Relaxed point defects in NaLi5Ga7AlSb2Te12 (P1)

Each is one defect in a periodic cell, named by the atoms that it adds and removes. Nearby atoms may have rearranged, and its site needn't be the most stable one. Unless it was free, the lattice is the bulk crystal's, which may come from another functional.

One Ga vacancy (Al2Ga13Li10Na2Sb4Te24, charge -2, atomic moments summing to 0.5 μB), relaxed in r2SCAN:
55
Lattice="0.035 -7.1296 9.1484 6.8765 -9.4032 -0.005 12.8625 9.395 0.0017" pbc="T T T"
Ga 10.042 0.072 0.1
Te 15.802 3.034 0.4
Te 5.991 3.075 0.415
Li 5.944 -1.882 0.613
Li 15.755 -1.913 0.733
Sb 8.931 -7.879 1.172
Na 2.016 -3.691 1.231
Sb 11.963 1.513 1.215
Na 12.306 -3.586 1.555
Te 8.019 -0.471 1.733
Te 17.871 -0.413 1.689
Ga 7.799 -5.518 1.925
Ga 10.674 3.746 2.083
Li 3.989 -7.473 2.625
Te 4.115 -2.133 2.643
Li 7.11 1.926 2.694
Te 9.735 -4.13 3.116
Te 14.358 -2.012 3.09
Te 12.632 5.293 3.107
Ga 9.853 -9.26 3.348
Ga 12.95 0.139 3.306
Te 5.907 -5.837 3.761
Te 15.696 -5.719 3.792
Ga 8.95 -1.718 3.847
Ga 18.651 -1.733 3.834
Te 11.79 -7.808 4.445
Te 14.751 1.793 4.401
Ga 5.158 -3.466 4.681
Te 7.795 -9.726 4.97
Te 10.881 -0.343 4.991
Li 0.946 -5.234 5.281
Li 11.02 -5.289 5.364
Sb 16.61 -2.02 5.597
Li 9.792 2.109 5.743
Sb 7.071 -2.029 5.805
Li 6.936 -7.254 5.883
Te 13.239 -4.019 6.28
Te 3.138 -3.929 6.345
Al 15.672 0.41 6.427
Al 12.759 -9.068 6.557
Te 18.738 -5.84 7.049
Te 8.991 -5.866 7.128
Li 11.884 -1.83 7.103
Li 8.874 -10.969 7.172
Te 4.807 -7.694 7.609
Te 14.715 -7.755 7.686
Ga 17.646 -3.521 7.722
Ga 8.004 -3.536 7.872
Te 13.715 0.072 8.139
Te 10.859 -9.432 8.339
Ga 4.014 -5.294 8.417
Ga 13.795 -5.329 8.363
Te 6.78 -11.488 8.92
Te 9.875 -2.097 9.016
Ga 6.991 -16.404 9.142

One Al vacancy (AlGa14Li10Na2Sb4Te24, charge -3), loosely relaxed in r2SCAN:
55
Lattice="0.035 -7.1296 9.1484 6.8765 -9.4032 -0.005 12.8625 9.395 0.0017" pbc="T T T"
Ga 10.005 0.172 0.048
Ga 0.106 -0.077 0.094
Te 15.879 3.088 0.352
Te 5.977 3.165 0.395
Li 5.931 -1.812 0.553
Li 15.846 -1.832 0.687
Sb 8.937 -7.921 1.164
Sb 11.971 1.524 1.203
Na 14.829 5.751 1.151
Na 11.857 -3.637 1.318
Te 8.028 -0.43 1.724
Te 17.877 -0.403 1.832
Ga 7.752 -5.615 1.98
Ga 10.841 3.857 2.024
Te 4.124 -2.17 2.636
Li 16.74 1.93 2.642
Li 7.016 1.955 2.589
Te 13.999 -2.18 2.652
Te 9.632 -4.137 3.184
Te 12.728 5.269 3.191
Ga 9.834 -9.299 3.3
Ga 13.013 0.186 3.342
Te 5.859 -5.879 3.815
Te 15.784 -5.842 3.79
Ga 18.675 -1.767 3.941
Ga 8.932 -1.68 3.861
Te 11.806 -7.818 4.37
Te 14.835 1.512 4.445
Ga 5.1 -3.499 4.702
Ga 15.145 -3.402 4.734
Te 7.842 -9.717 4.996
Te 10.894 -0.329 4.968
Li 10.93 -5.386 5.266
Li 13.925 3.867 5.255
Sb 7.032 -2.001 5.796
Sb 16.869 -1.796 5.91
Li 9.984 2.135 5.888
Li 6.853 -7.273 6.002
Te 13.025 -3.962 6.309
Te 3.12 -3.977 6.383
Al 12.757 -9.024 6.501
Te 18.865 -5.866 7.147
Te 8.95 -5.777 7.096
Li 8.835 -11.032 7.168
Li 11.957 -1.561 7.219
Te 4.761 -7.74 7.627
Te 14.711 -7.679 7.634
Ga 17.824 -3.537 7.685
Ga 7.985 -3.454 7.883
Te 13.82 0.125 8.081
Te 10.761 -9.305 8.176
Ga 4.1 -5.432 8.398
Ga 13.885 -5.261 8.413
Te 6.828 -11.485 9.019
Te 9.903 -2.033 9.02

One Al vacancy (AlGa14Li10Na2Sb4Te24, charge -2, atomic moments summing to 0.6 μB), loosely relaxed in r2SCAN:
55
Lattice="0.035 -7.1296 9.1484 6.8765 -9.4032 -0.005 12.8625 9.395 0.0017" pbc="T T T"
Ga 6.991 -9.337 0.029
Ga 10.002 0.14 0.069
Te 5.992 3.167 0.403
Te 15.857 3.091 0.46
Li 5.929 -1.802 0.562
Li 15.841 -1.835 0.67
Na 2.105 -3.475 0.838
Sb 8.97 -7.907 1.178
Sb 11.97 1.513 1.216
Na 11.853 -3.642 1.345
Te 8.001 -0.424 1.715
Te 17.943 -0.481 1.794
Ga 7.731 -5.63 2.008
Ga 10.885 3.868 2.005
Te 4.13 -2.179 2.642
Li 7.05 1.975 2.602
Te 14.013 -2.156 2.669
Li 16.743 1.793 2.792
Te 12.89 5.268 3
Te 9.612 -4.159 3.196
Ga 9.862 -9.306 3.316
Ga 12.884 0.129 3.376
Ga 8.844 -1.723 3.836
Te 8.97 3.581 3.79
Te 5.848 -5.917 3.854
Ga 18.799 -1.844 3.919
Te 11.823 -7.809 4.37
Ga 5.073 -3.531 4.714
Ga 15.173 -3.406 4.733
Te 14.65 1.445 4.713
Te 7.874 -9.726 5.004
Te 10.788 -0.363 4.964
Li 10.957 -5.376 5.279
Li 13.854 3.969 5.256
Sb 6.995 -2.018 5.802
Sb 16.946 -1.831 5.857
Li 9.962 2.127 5.892
Li 6.875 -7.289 6.048
Te 13.072 -3.956 6.331
Te 3.101 -3.995 6.398
Al 12.746 -9.026 6.506
Te 8.984 -5.784 7.114
Te 18.786 -5.78 7.142
Li 11.885 -1.594 7.147
Li 8.842 -11.043 7.191
Te 4.734 -7.75 7.636
Te 14.715 -7.683 7.634
Ga 17.791 -3.471 7.784
Te 13.751 0.281 7.771
Ga 7.989 -3.468 7.873
Te 10.766 -9.32 8.196
Ga 4.125 -5.422 8.404
Ga 13.904 -5.276 8.438
Te 9.903 -2.034 9.018
Te 6.832 -11.468 9.056

One interstitial Te atom (Al2Ga14Li10Na2Sb4Te25, charge -2), loosely relaxed in r2SCAN:
57
Lattice="0.035 -7.1296 9.1484 6.8765 -9.4032 -0.005 12.8625 9.395 0.0017" pbc="T T T"
Ga 10.125 0.015 0.002
Ga 6.997 -9.343 0.09
Li 6.372 -1.83 0.149
Te 5.911 3.019 0.379
Te 15.823 3.148 0.38
Na 3.418 -3.249 0.609
Li 15.857 -1.864 0.683
Sb 11.966 1.473 1.162
Sb 8.846 -7.826 1.288
Na 11.865 -3.778 1.366
Te 8.167 -0.471 1.662
Te 17.93 -0.474 1.797
Ga 7.627 -5.561 1.962
Ga 10.602 3.645 2.027
Te 13.986 -2.199 2.635
Te 5.128 -1.76 2.576
Li 6.725 1.656 2.573
Li 16.768 1.834 2.558
Te 1.949 -2.14 3.115
Te 12.377 5.05 3.141
Te 9.564 -4.193 3.169
Ga 12.857 0.073 3.295
Ga 9.422 -9.078 3.689
Te 5.675 -5.805 3.709
Te 15.482 -6.003 3.75
Ga 6.3 -11.018 3.87
Ga 8.865 -1.762 3.861
Te 14.75 1.544 4.393
Te 11.667 -7.782 4.485
Ga 5.156 -3.392 4.559
Ga 15.037 -3.543 4.681
Te 10.837 -0.359 4.972
Li 13.834 4.009 5.177
Li 10.857 -5.345 5.304
Te 7.387 -9.02 5.434
Sb 16.98 -2.047 5.713
Li 9.86 2.104 5.824
Sb 7.053 -2.041 5.851
Li 6.563 -6.63 6.115
Te 3.044 -3.86 6.249
Te 12.982 -3.951 6.341
Al 12.742 -9.064 6.506
Al 15.638 0.252 6.496
Li 8.76 -10.856 6.908
Te 18.82 -5.946 7.081
Te 8.966 -5.793 7.153
Li 11.819 -1.631 7.214
Te 14.696 -7.698 7.659
Te 4.581 -7.608 7.699
Ga 17.792 -3.624 7.751
Ga 7.961 -3.494 7.909
Te 10.795 -9.481 8.179
Te 13.768 -0.062 8.307
Ga 13.885 -5.281 8.408
Ga 3.795 -5.166 8.417
Te 6.861 -11.567 8.864
Te 9.812 -2.094 9.083

One interstitial Te atom (Al2Ga14Li10Na2Sb4Te25, charge -1, atomic moments summing to 0.6 μB), loosely relaxed in r2SCAN:
57
Lattice="0.035 -7.1296 9.1484 6.8765 -9.4032 -0.005 12.8625 9.395 0.0017" pbc="T T T"
Ga 10.085 0.064 0.047
Ga 6.998 -9.345 0.061
Li 6.422 -1.769 0.141
Na 3.563 -3.211 0.37
Te 5.914 3.02 0.404
Te 15.777 3.183 0.376
Li 15.812 -1.873 0.644
Sb 8.824 -7.788 1.238
Sb 11.947 1.527 1.192
Na 11.859 -3.787 1.402
Te 17.906 -0.483 1.752
Te 8.134 -0.399 1.756
Ga 7.625 -5.525 1.952
Ga 10.651 3.761 2.083
Li 16.747 1.832 2.518
Te 13.972 -2.171 2.63
Te 5.17 -1.859 2.614
Li 6.784 1.798 2.648
Te 2.236 -2.162 2.932
Te 12.548 5.183 3.118
Te 9.541 -4.167 3.189
Ga 12.835 0.094 3.297
Ga 9.412 -9.073 3.58
Te 5.71 -5.884 3.712
Te 15.544 -5.942 3.803
Ga 6.067 -11.09 3.872
Ga 8.878 -1.732 3.913
Te 14.735 1.586 4.365
Te 11.639 -7.839 4.478
Ga 5.256 -3.492 4.643
Ga 14.946 -3.518 4.69
Te 10.847 -0.336 5.004
Li 0.986 -5.362 5.229
Te 7.413 -9.272 5.341
Li 10.814 -5.404 5.294
Sb 16.881 -2.051 5.738
Sb 7.073 -2.037 5.91
Li 9.84 2.101 5.866
Li 6.604 -6.837 6.057
Te 3.091 -3.874 6.242
Te 12.91 -3.968 6.333
Al 12.69 -9.077 6.543
Al 15.607 0.3 6.462
Li 8.811 -10.919 6.999
Te 18.791 -5.929 7.073
Te 8.92 -5.843 7.159
Li 11.81 -1.634 7.215
Te 14.65 -7.689 7.656
Te 4.593 -7.626 7.687
Ga 17.76 -3.623 7.762
Ga 7.966 -3.528 7.939
Te 10.76 -9.445 8.257
Te 13.763 -0.055 8.281
Ga 13.847 -5.273 8.402
Ga 3.834 -5.175 8.414
Te 6.831 -11.541 8.859
Te 9.818 -2.095 9.087

One interstitial Sb atom (Al2Ga14Li10Na2Sb5Te24, charge +1), loosely relaxed in r2SCAN:
57
Lattice="0.035 -7.1296 9.1484 6.8765 -9.4032 -0.005 12.8625 9.395 0.0017" pbc="T T T"
Te 6.105 2.687 0.392
Te 15.827 3.037 0.354
Na 12.664 -3.797 0.552
Li 5.826 -1.922 0.553
Li 15.607 -1.808 0.827
Sb 8.88 -8.085 1.093
Sb 11.819 1.574 1.234
Na 2.013 -3.754 1.301
Te 8.019 -0.561 1.54
Te 17.839 -0.481 1.694
Ga 7.701 -5.759 1.787
Ga 10.673 3.898 2.029
Te 10.072 -4.82 2.363
Sb 10.288 -2.084 2.458
Li 4.07 -7.474 2.568
Te 4.12 -2.197 2.622
Li 7.079 1.721 2.753
Te 13.686 -2.113 2.856
Te 12.618 5.253 3.163
Ga 9.826 -9.356 3.293
Ga 12.739 0.305 3.464
Te 5.977 -5.859 3.773
Te 15.612 -5.795 3.789
Ga 18.733 -1.733 3.808
Te 11.774 -7.867 4.326
Te 14.836 1.642 4.334
Ga 5.158 -3.508 4.634
Ga 9.023 -1.393 4.563
Ga 14.921 -3.453 4.772
Li 10.993 -5.327 4.931
Te 7.819 -9.754 4.962
Li 1.098 -5.341 5.242
Te 10.846 0.262 5.379
Sb 16.877 -2.011 5.76
Li 6.975 -7.287 5.873
Sb 6.901 -2.007 5.966
Li 16.602 -6.802 6.086
Te 3.192 -3.96 6.356
Te 12.89 -3.962 6.378
Al 15.692 0.337 6.441
Al 12.662 -8.981 6.494
Te 9.063 -5.737 6.835
Li 8.823 -11.07 7.132
Te 18.895 -5.773 7.072
Li 11.733 -1.604 7.217
Te 4.819 -7.761 7.531
Te 14.588 -7.685 7.723
Ga 17.792 -3.518 7.801
Ga 7.956 -3.621 7.867
Te 10.697 -9.305 8.144
Te 13.768 -0.06 8.153
Ga 3.989 -5.424 8.378
Ga 13.771 -5.286 8.467
Te 6.793 -11.473 8.955
Ga 9.97 -6.886 9.005
Ga 0.084 -7.166 9.113
Te 9.674 -2.008 9.071

One interstitial Sb atom (Al2Ga14Li10Na2Sb5Te24, charge +3), relaxed in r2SCAN:
57
Lattice="0.035 -7.1296 9.1484 6.8765 -9.4032 -0.005 12.8625 9.395 0.0017" pbc="T T T"
Ga 7.01 -9.265 0.032
Sb 13.484 -3.218 0.029
Ga 9.999 0.146 0.133
Te 15.818 3.105 0.325
Te 5.945 3.218 0.313
Li 16.226 -1.691 0.423
Li 5.89 -1.88 0.507
Sb 8.925 -7.833 1.174
Sb 11.927 1.617 1.156
Na 2.096 -3.663 1.335
Te 7.971 -0.483 1.649
Te 17.982 -0.294 1.82
Ga 7.791 -5.497 1.925
Ga 10.776 3.918 2.032
Li 3.978 -7.371 2.588
Te 4.206 -2.074 2.612
Te 14.173 -2.001 2.581
Li 6.97 1.801 2.555
Te 9.775 -4.025 2.895
Na 12.706 -4.804 3.118
Te 12.658 5.311 3.169
Ga 9.831 -9.284 3.256
Ga 12.787 0.24 3.276
Te 5.918 -5.805 3.736
Te 15.706 -5.87 3.77
Ga 8.912 -1.724 3.759
Ga 5.955 -11.064 3.875
Te 11.705 -7.713 4.339
Te 14.788 1.547 4.349
Ga 5.109 -3.484 4.636
Ga 15.124 -3.503 4.788
Te 10.826 -0.326 4.907
Te 7.916 -9.702 5.018
Li 10.638 -5.294 5.229
Li 13.833 3.943 5.226
Sb 7.049 -2.039 5.73
Li 6.831 -7.305 5.787
Sb 16.952 -1.93 5.824
Li 9.944 2.108 5.872
Te 3.063 -3.968 6.223
Te 12.939 -3.955 6.247
Al 12.691 -9.017 6.345
Al 15.668 0.399 6.543
Te 8.903 -5.989 7.099
Te 18.803 -5.863 7.082
Li 11.888 -1.561 7.091
Li 8.881 -11.099 7.17
Te 14.613 -7.658 7.59
Te 4.793 -7.615 7.597
Ga 8.028 -3.638 7.723
Ga 17.841 -3.548 7.808
Te 10.88 -9.407 8.31
Ga 3.844 -5.27 8.325
Te 13.742 0.057 8.251
Ga 13.843 -5.221 8.376
Te 6.833 -11.457 8.937
Te 9.831 -2.102 8.96

One interstitial Sb atom (Al2Ga14Li10Na2Sb5Te24, charge -1), loosely relaxed in r2SCAN:
57
Lattice="0.035 -7.1296 9.1484 6.8765 -9.4032 -0.005 12.8625 9.395 0.0017" pbc="T T T"
Te 6.249 2.597 0.025
Ga 9.918 0.13 0.121
Ga 7.081 -9.171 0.167
Na 13.268 -3.776 0.406
Te 15.766 3.085 0.396
Li 15.88 -1.771 0.669
Li 5.922 -1.709 0.728
Sb 11.884 1.564 1.235
Sb 9.02 -7.687 1.287
Na 14.748 5.687 1.255
Te 17.902 -0.403 1.783
Te 7.937 -0.168 1.866
Ga 10.705 3.875 2.027
Ga 7.587 -5.449 2.105
Te 11.311 -5.147 2.239
Te 4 -2.202 2.614
Li 16.683 1.853 2.6
Te 14.016 -2.011 2.69
Li 6.666 2.345 2.721
Te 12.582 5.313 3.213
Ga 9.813 -9.315 3.326
Ga 12.829 0.222 3.377
Sb 9.224 -4.182 3.733
Te 5.604 -5.9 3.832
Te 15.674 -5.8 3.832
Ga 8.963 -1.586 3.76
Ga 18.714 -1.664 3.92
Te 11.848 -8.16 4.527
Te 14.722 1.696 4.457
Ga 5.042 -3.468 4.701
Ga 14.967 -3.413 4.706
Te 7.815 -9.672 5.035
Li 11.331 -5.594 4.999
Te 10.827 -0.208 5.043
Li 0.932 -5.302 5.342
Sb 7.021 -1.997 5.769
Sb 16.845 -1.97 5.841
Li 6.905 -7.166 5.903
Li 9.855 2.211 5.96
Te 12.95 -3.925 6.355
Te 3.024 -3.844 6.384
Al 15.642 0.369 6.528
Al 12.591 -9.189 6.757
Te 9.278 -5.961 6.938
Te 18.772 -5.77 7.201
Li 11.795 -1.583 7.186
Li 8.845 -10.896 7.301
Ga 8.133 -3.678 7.518
Te 4.744 -7.718 7.623
Te 14.597 -7.714 7.686
Ga 17.779 -3.451 7.888
Te 13.673 0.127 8.21
Ga 3.917 -5.317 8.345
Ga 13.793 -5.296 8.429
Te 10.763 -9.425 8.604
Te 9.741 -2.081 8.997
Te 6.754 -11.361 9.069

One interstitial Sb atom (Al2Ga14Li10Na2Sb5Te24, charge -3), loosely relaxed in r2SCAN:
57
Lattice="0.035 -7.1296 9.1484 6.8765 -9.4032 -0.005 12.8625 9.395 0.0017" pbc="T T T"
Ga 10.011 0.262 0.143
Te 5.915 3.134 0.331
Te 15.877 3.012 0.454
Li 15.777 -1.745 0.635
Li 6.314 -1.968 0.785
Sb 8.317 -3.899 1.092
Sb 11.982 1.682 1.145
Sb 8.965 -8.052 1.173
Na 11.515 -3.789 1.246
Na 2.117 -3.751 1.334
Ga 7.151 -6.085 1.705
Te 17.992 -0.49 1.673
Te 8.111 -0.178 1.914
Ga 10.775 3.96 1.937
Te 13.679 -2.014 2.371
Li 4.11 -7.522 2.647
Te 4.307 -2.291 2.595
Li 6.945 2.122 2.579
Ga 9.934 -9.457 3.219
Te 12.675 5.301 3.158
Ga 12.869 0.293 3.282
Te 15.671 -5.672 3.644
Te 9.862 -3.825 3.672
Ga 18.694 -1.695 3.894
Ga 9.047 -1.433 4.047
Te 5.933 -5.991 4.078
Te 11.784 -7.826 4.286
Ga 14.919 -3.197 4.403
Te 14.863 1.64 4.389
Ga 5.228 -3.529 4.724
Te 7.992 -9.85 4.943
Te 10.928 0.093 5.087
Li 1.063 -5.341 5.267
Li 10.951 -5.507 5.433
Sb 16.861 -2.125 5.775
Sb 7.027 -1.879 5.826
Li 9.935 2.553 5.823
Li 6.993 -7.476 6.083
Te 13.003 -3.971 6.237
Te 3.142 -3.894 6.332
Al 15.825 0.257 6.42
Al 12.78 -8.893 6.464
Li 11.811 -1.645 7.003
Te 18.987 -5.904 7.186
Te 8.922 -5.767 7.183
Li 8.947 -11.014 7.348
Te 14.792 -7.59 7.536
Te 4.799 -7.733 7.759
Ga 7.931 -3.411 7.837
Te 6.271 -11.079 7.993
Te 13.862 -0.229 8.108
Te 10.839 -9.118 8.152
Ga 13.94 -5.216 8.335
Ga 3.942 -5.344 8.369
Te 9.841 -1.941 8.944
Ga 5.635 -13.428 8.961
Ga 0.331 -7.32 9.122

One interstitial Sb atom (Al2Ga14Li10Na2Sb5Te24, charge +2, atomic moments summing to 0.5 μB), loosely relaxed in r2SCAN:
57
Lattice="0.035 -7.1296 9.1484 6.8765 -9.4032 -0.005 12.8625 9.395 0.0017" pbc="T T T"
Ga 6.989 -9.282 0.021
Ga 10.021 0.172 0.086
Sb 12.843 -3.377 0.232
Te 5.982 3.092 0.237
Te 15.823 3.087 0.349
Li 5.917 -1.858 0.539
Li 15.892 -1.808 0.584
Sb 8.936 -7.858 1.15
Sb 11.968 1.568 1.2
Na 2.045 -3.705 1.322
Te 8.025 -0.484 1.639
Te 17.894 -0.407 1.711
Ga 7.838 -5.515 1.931
Ga 10.774 3.888 1.985
Li 4.009 -7.45 2.574
Te 4.157 -2.112 2.578
Li 7.082 1.806 2.565
Te 14.182 -1.974 2.781
Te 9.829 -4.067 2.925
Na 12.761 -4.81 3.131
Ga 9.878 -9.272 3.246
Te 12.646 5.293 3.172
Ga 12.857 0.242 3.38
Te 5.937 -5.837 3.718
Ga 8.979 -1.733 3.742
Te 15.731 -5.82 3.789
Ga 18.771 -1.679 3.817
Te 11.811 -7.755 4.303
Te 14.807 1.69 4.387
Ga 5.175 -3.479 4.582
Ga 15.107 -3.437 4.832
Te 7.871 -9.676 4.931
Te 10.809 -0.26 4.955
Li 10.744 -5.355 5.223
Li 0.993 -5.346 5.254
Sb 7.099 -2.024 5.671
Li 6.904 -7.264 5.808
Sb 16.978 -1.924 5.85
Li 9.903 2.161 5.91
Te 3.142 -3.941 6.22
Te 12.945 -3.921 6.3
Al 12.813 -9.045 6.37
Al 15.702 0.421 6.506
Li 8.741 -11.147 7.045
Te 8.955 -5.888 7.08
Te 18.817 -5.822 7.08
Li 11.864 -1.546 7.119
Te 4.84 -7.635 7.581
Te 14.644 -7.649 7.629
Ga 8.089 -3.507 7.699
Ga 17.846 -3.517 7.852
Te 10.671 -9.342 7.996
Te 13.769 0.062 8.209
Ga 3.867 -5.313 8.297
Ga 13.844 -5.254 8.376
Te 6.85 -11.441 8.979
Te 9.858 -2.045 8.981

One interstitial Sb atom (Al2Ga14Li10Na2Sb5Te24, charge -2, atomic moments summing to 0.5 μB), relaxed in r2SCAN:
57
Lattice="0.035 -7.1296 9.1484 6.8765 -9.4032 -0.005 12.8625 9.395 0.0017" pbc="T T T"
Ga 10.028 0.212 0.127
Te 5.917 3.161 0.364
Te 15.833 3.003 0.465
Li 15.774 -1.739 0.628
Li 6.158 -1.824 0.685
Sb 8.372 -4.05 0.978
Sb 8.984 -8.073 1.164
Sb 11.972 1.653 1.162
Na 2.136 -3.734 1.322
Na 11.619 -3.729 1.388
Te 17.991 -0.469 1.63
Ga 7.103 -6.179 1.707
Te 8.103 -0.295 1.87
Ga 10.782 3.949 1.941
Te 13.78 -2.007 2.47
Te 4.315 -2.28 2.612
Li 6.965 2.038 2.562
Li 4.079 -7.535 2.652
Te 12.681 5.31 3.138
Ga 9.955 -9.444 3.23
Ga 12.884 0.297 3.314
Te 15.687 -5.717 3.658
Te 9.73 -3.882 3.668
Ga 18.693 -1.686 3.831
Te 5.91 -5.98 4.068
Ga 9.032 -1.452 4.058
Te 11.796 -7.824 4.298
Te 14.844 1.693 4.4
Ga 14.963 -3.273 4.483
Ga 5.234 -3.52 4.742
Te 7.951 -9.797 4.891
Te 10.914 0.062 5.085
Li 1.061 -5.289 5.264
Li 10.962 -5.496 5.424
Sb 16.906 -2.077 5.756
Sb 7.038 -1.891 5.846
Li 9.935 2.523 5.846
Li 7.024 -7.431 6.061
Te 3.141 -3.863 6.344
Te 13.007 -3.947 6.251
Al 15.827 0.29 6.399
Al 12.787 -8.913 6.465
Li 11.816 -1.624 7.032
Li 8.918 -10.924 7.185
Te 18.988 -5.88 7.169
Te 8.942 -5.766 7.196
Te 14.777 -7.595 7.545
Te 4.812 -7.677 7.709
Ga 7.945 -3.412 7.869
Te 6.251 -11.057 8.094
Te 13.884 -0.209 8.098
Te 10.87 -9.177 8.172
Ga 13.902 -5.241 8.344
Ga 3.959 -5.299 8.382
Ga 5.57 -13.468 8.976
Te 9.846 -1.938 8.966
Ga 0.335 -7.307 9.095

One interstitial Na atom (Al2Ga14Li10Na3Sb4Te24, charge +1), relaxed in r2SCAN:
57
Lattice="0.035 -7.1296 9.1484 6.8765 -9.4032 -0.005 12.8625 9.395 0.0017" pbc="T T T"
Ga 7.015 -9.25 0.07
Ga 9.992 0.107 0.062
Te 5.984 3.101 0.382
Te 15.811 3.164 0.461
Li 15.795 -1.882 0.617
Li 5.95 -1.859 0.664
Na 14.728 5.932 0.992
Sb 8.976 -7.876 1.212
Sb 11.94 1.514 1.212
Na 11.922 -3.68 1.326
Te 17.954 -0.595 1.714
Te 8.014 -0.424 1.732
Ga 7.82 -5.535 2
Ga 10.804 3.833 2.022
Li 16.971 1.725 2.541
Li 7.013 1.934 2.604
Te 4.112 -2.199 2.661
Te 14.037 -2.144 2.665
Te 9.687 -4.123 3.2
Te 12.75 5.228 3.208
Ga 9.885 -9.295 3.341
Ga 12.868 0.103 3.312
Na 2.931 -5.021 3.367
Te 5.918 -5.856 3.825
Te 15.768 -5.843 3.801
Ga 8.917 -1.691 3.829
Ga 5.966 -11.146 3.894
Te 14.83 1.606 4.329
Te 11.823 -7.83 4.374
Ga 15.027 -3.479 4.712
Ga 5.238 -3.429 4.764
Te 7.872 -9.705 5.006
Te 10.85 -0.307 4.977
Li 10.935 -5.417 5.275
Li 13.749 3.921 5.474
Sb 16.921 -1.994 5.813
Li 6.953 -7.265 5.939
Sb 7.109 -1.948 5.85
Li 9.897 2.127 5.887
Te 3.137 -3.966 6.354
Te 13.012 -3.969 6.353
Al 12.74 -9.001 6.538
Al 15.77 0.395 6.459
Te 8.988 -5.82 7.11
Li 11.801 -1.675 7.126
Li 8.881 -11.011 7.167
Te 18.682 -5.784 7.224
Te 4.838 -7.698 7.657
Te 14.709 -7.658 7.656
Ga 4.949 -12.82 7.911
Ga 8.004 -3.518 7.874
Te 13.643 0.189 7.947
Te 10.778 -9.344 8.22
Ga 4.029 -5.317 8.431
Ga 13.864 -5.289 8.445
Te 6.889 -11.433 9.029
Te 9.877 -2.061 9.041

One interstitial Li atom (Al2Ga14Li11Na2Sb4Te24, charge +1), relaxed in r2SCAN:
57
Lattice="0.035 -7.1296 9.1484 6.8765 -9.4032 -0.005 12.8625 9.395 0.0017" pbc="T T T"
Ga 7.012 -9.253 0.059
Ga 9.98 0.095 0.056
Te 5.971 3.114 0.366
Te 15.815 3.188 0.503
Li 15.794 -1.885 0.618
Li 5.923 -1.876 0.697
Na 14.722 5.923 0.992
Sb 8.97 -7.882 1.211
Sb 11.931 1.513 1.205
Na 11.926 -3.671 1.363
Te 17.961 -0.603 1.715
Te 8.002 -0.424 1.732
Ga 7.798 -5.54 1.996
Ga 10.822 3.84 2.024
Li 16.953 1.722 2.526
Li 7.018 1.951 2.59
Te 4.06 -2.259 2.677
Te 14.045 -2.118 2.678
Te 9.665 -4.136 3.216
Te 12.797 5.222 3.201
Ga 9.873 -9.318 3.339
Ga 12.877 0.134 3.314
Li 3.014 -5.026 3.444
Te 5.857 -5.848 3.801
Te 15.778 -5.83 3.799
Ga 8.914 -1.689 3.825
Ga 5.983 -11.159 3.895
Te 14.849 1.663 4.313
Te 11.829 -7.862 4.359
Ga 15.031 -3.469 4.719
Ga 5.232 -3.431 4.763
Te 7.866 -9.693 5.014
Te 10.852 -0.302 4.973
Li 10.951 -5.439 5.274
Li 13.741 3.925 5.447
Sb 16.924 -1.987 5.811
Li 6.93 -7.246 5.918
Sb 7.11 -1.949 5.851
Li 9.896 2.132 5.889
Te 3.125 -4 6.312
Al 2.921 -8.977 6.437
Te 13.021 -3.975 6.361
Al 12.741 -9.005 6.543
Te 8.985 -5.827 7.102
Li 11.804 -1.675 7.121
Li 8.893 -11.03 7.151
Te 18.679 -5.77 7.222
Te 4.847 -7.7 7.671
Te 14.71 -7.654 7.66
Ga 4.939 -12.807 7.926
Ga 8.007 -3.524 7.87
Te 13.658 0.193 7.929
Te 10.785 -9.358 8.229
Ga 4.021 -5.32 8.42
Ga 13.878 -5.279 8.464
Te 6.897 -11.427 9.024
Te 9.88 -2.063 9.039

One interstitial Ga atom (Al2Ga15Li10Na2Sb4Te24, charge +3), relaxed in r2SCAN:
57
Lattice="0.035 -7.1296 9.1484 6.8765 -9.4032 -0.005 12.8625 9.395 0.0017" pbc="T T T"
Ga 10.017 0.236 0.119
Te 15.906 3.126 0.281
Te 5.846 3.432 0.401
Li 5.923 -1.844 0.458
Li 15.869 -1.795 0.589
Sb 8.95 -7.891 1.123
Ga 11.754 -3.539 1.121
Sb 12.005 1.619 1.124
Na 2.109 -3.657 1.267
Te 8.04 -0.525 1.652
Te 17.912 -0.378 1.697
Ga 7.783 -5.563 1.754
Ga 10.851 3.943 1.939
Te 13.802 -2.249 2.416
Li 4.11 -7.382 2.52
Te 4.24 -2.075 2.566
Li 6.978 1.731 2.607
Te 9.827 -4.077 2.939
Te 12.72 5.307 3.143
Ga 12.823 0.153 3.207
Ga 9.868 -9.296 3.259
Na 12.791 -5.135 3.471
Te 6.038 -5.765 3.697
Te 8.91 3.545 3.707
Ga 18.811 -1.679 3.765
Ga 8.988 -1.631 3.813
Te 14.862 1.464 4.213
Te 11.71 -7.794 4.498
Ga 5.187 -3.443 4.599
Ga 15.076 -3.479 4.665
Te 7.883 -9.687 4.931
Te 10.899 -0.265 4.937
Li 13.973 3.89 5.129
Li 10.671 -5.373 5.477
Sb 7.113 -2.021 5.736
Sb 16.943 -1.934 5.708
Li 6.916 -7.265 5.77
Li 9.992 2.193 5.833
Te 3.133 -3.933 6.182
Te 12.994 -3.932 6.288
Al 12.915 -9.043 6.471
Al 15.727 0.416 6.459
Te 18.915 -5.823 6.994
Li 8.905 -11.04 7.053
Li 11.927 -1.562 7.095
Te 8.735 -5.78 7.268
Te 4.842 -7.57 7.53
Te 14.794 -7.642 7.579
Ga 17.864 -3.539 7.698
Ga 8.037 -3.326 7.881
Te 10.871 -9.326 8.218
Te 13.804 0.067 8.168
Ga 13.954 -5.276 8.343
Ga 3.89 -5.234 8.302
Te 6.869 -11.414 8.834
Te 9.95 -1.948 8.969
Ga 7.019 -16.427 9.116
